Relaxed structures from a DFT study of gaseous OsO3F2; name: difluorotrioxoosmium

They can include metastable forms and fragments. An ion may have rearranged or come apart. Learned potentials proposed many of the starting structures.

The neutral form of OsO3F2 (2 F, 3 O and 1 Os atoms, singlet), relaxed in ωB97X-D3(BJ):
6
pbc="F F F"
Os 0 0 0
O 1.099 -0.679 1.069
O -0.588 -0.905 -1.283
O -0.509 1.583 0.215
F -1.42 -0.601 1.076
F 1.418 0.603 -1.077

The cation of OsO3F2 (2 F, 3 O and 1 Os atoms, charge +1, doublet), relaxed in ωB97X-D3(BJ):
6
pbc="F F F"
Os -0.039 -0.089 -0.014
O 0.635 -1.497 -0.511
O -0.029 1.022 -1.443
O -1.708 -0.238 -0.27
F 1.359 1.002 0.449
F -0.217 -0.2 1.789

The anion of OsO3F2 (2 F, 3 O and 1 Os atoms, charge -1, doublet), relaxed in ωB97X-D3(BJ):
6
pbc="F F F"
Os 0.023 -0.013 0.022
O 1.151 -0.669 1.108
O -0.647 -0.871 -1.317
O -0.598 1.594 0.119
F -1.417 -0.649 1.163
F 1.488 0.609 -1.095
